Relaxed point defects in ZrCuSi2 (P4/nmm)

Each is one defect in a periodic cell, named by the atoms that it adds and removes. Nearby atoms may have rearranged, and its site needn't be the most stable one. Unless it was free, the lattice is the bulk crystal's, which may come from another functional.

One interstitial He atom (Cu4HeSi8Zr4), relaxed in r2SCAN with the lattice free:
17
Lattice="-3.7353 -3.7355 0.0002 3.7356 7.4724 9.1538 -14.9419 -14.9449 -18.3074" pbc="T T T"
Zr -13.984 -13.957 -16.069
Si -15.852 -15.825 -15.158
Cu -15.852 -13.997 -13.61
Cu -13.945 -12.089 -13.61
Si -10.249 -10.222 -12.119
Zr -12.116 -12.09 -11.227
Si -12.116 -10.129 -9.139
Si -10.341 -8.353 -9.138
He -8.381 -8.353 -8.051
Zr -6.514 -6.485 -6.916
Si -8.381 -8.353 -5.801
Cu -8.381 -6.445 -4.456
Cu -6.553 -4.617 -4.457
Si -2.778 -2.749 -2.966
Zr -4.645 -4.617 -2.127
Si -4.645 -2.841 0.016
Si -2.686 -0.881 0.016
